Relaxed surfaces of Nb3Al (P4/mmm)

Miller indices refer to the conventional cell with roughly a = 3.4 Å, c = 6.2 Å. A slab's termination, or an adsorbate's site, needn't be the most stable one. Unless it was free, the lattice is the bulk crystal's, which may come from another functional.

A (001) slab (3 Al and 9 Nb atoms), relaxed in r2SCAN with the first 6 atoms held:
12
Lattice="3.3958 0 0 0 3.3958 0 0 0 31.4478" pbc="T T F"
Nb 1.698 1.698 11.945
Al 0 0 13.446
Nb 1.698 1.698 14.948
Nb 0 0 16.475
Nb 1.698 1.698 18.001
Al 0 0 19.503
Al 0 0 7.51
Nb 1.698 1.698 8.862
Nb 0 0 10.445
Nb 1.698 1.698 21.058
Nb 0 0 22.572
Nb 1.698 1.698 23.963

A (102) slab (7 Al and 21 Nb atoms), relaxed in r2SCAN:
28
Lattice="3.3958 0 0 0 9.0999 0 0 0 28.3595" pbc="T T F"
Al 0 8.639 7.281
Nb 1.698 1.807 7.485
Nb 0 4.135 7.501
Nb 1.698 6.359 7.627
Nb 1.698 8.224 9.541
Nb 0 1.489 9.611
Nb 1.698 3.786 9.647
Al 0 6.017 9.77
Nb 1.698 1.244 11.928
Al 0 3.515 11.89
Nb 0 8.08 11.924
Nb 1.698 5.81 11.985
Nb 1.698 3.217 14.13
Al 0 0.977 14.18
Nb 0 5.527 14.18
Nb 1.698 7.837 14.23
Nb 1.698 0.71 16.431
Nb 0 2.975 16.436
Nb 1.698 5.245 16.374
Al 0 7.54 16.47
Al 0 5.037 18.589
Nb 0 0.466 18.748
Nb 1.698 7.268 18.713
Nb 1.698 2.83 18.818
Nb 1.698 4.695 20.733
Nb 1.698 0.148 20.875
Nb 0 6.919 20.858
Al 0 2.416 21.078

A (103) slab (14 Al and 42 Nb atoms), relaxed in r2SCAN:
56
Lattice="3.3958 0 0 0 23.7037 0 0 0 26.9272" pbc="T T F"
Al 0 1.643 7.572
Nb 1.698 3.831 7.982
Nb 1.698 15.678 8.033
Nb 0 17.87 8.419
Nb 0 6.058 8.452
Nb 1.698 8.209 8.922
Nb 1.698 20.043 8.915
Al 0 22.356 8.896
Al 0 10.513 8.979
Nb 1.698 0.803 9.55
Nb 1.698 12.722 9.473
Nb 0 3.135 10.049
Nb 0 14.968 10
Nb 1.698 5.361 10.544
Nb 1.698 17.184 10.5
Al 0 7.519 10.995
Al 0 19.351 10.981
Nb 1.698 9.706 11.126
Nb 1.698 21.56 11.094
Nb 0 0.134 11.632
Nb 0 12.009 11.588
Nb 1.698 14.259 12.106
Nb 1.698 2.394 12.15
Al 0 16.496 12.649
Al 0 4.628 12.687
Nb 1.698 18.752 13.148
Nb 1.698 6.889 13.154
Nb 0 9.109 13.464
Nb 0 20.961 13.464
Nb 1.698 11.329 13.773
Nb 1.698 23.169 13.779
Al 0 13.59 14.24
Al 0 1.722 14.278
Nb 1.698 3.958 14.822
Nb 1.698 15.824 14.777
Nb 0 6.209 15.34
Nb 0 18.084 15.295
Nb 1.698 8.511 15.801
Nb 1.698 20.361 15.833
Al 0 10.699 15.932
Al 0 22.57 15.947
Nb 1.698 1.033 16.427
Nb 1.698 12.856 16.384
Nb 0 3.25 16.927
Nb 0 15.083 16.878
Nb 1.698 17.415 17.378
Nb 1.698 5.495 17.454
Al 0 7.705 17.948
Nb 1.698 10.009 18.005
Al 0 19.565 18.032
Nb 1.698 21.878 18.012
Nb 0 0.348 18.508
Nb 0 12.16 18.475
Nb 1.698 2.54 18.894
Nb 1.698 14.386 18.945
Al 0 16.574 19.356
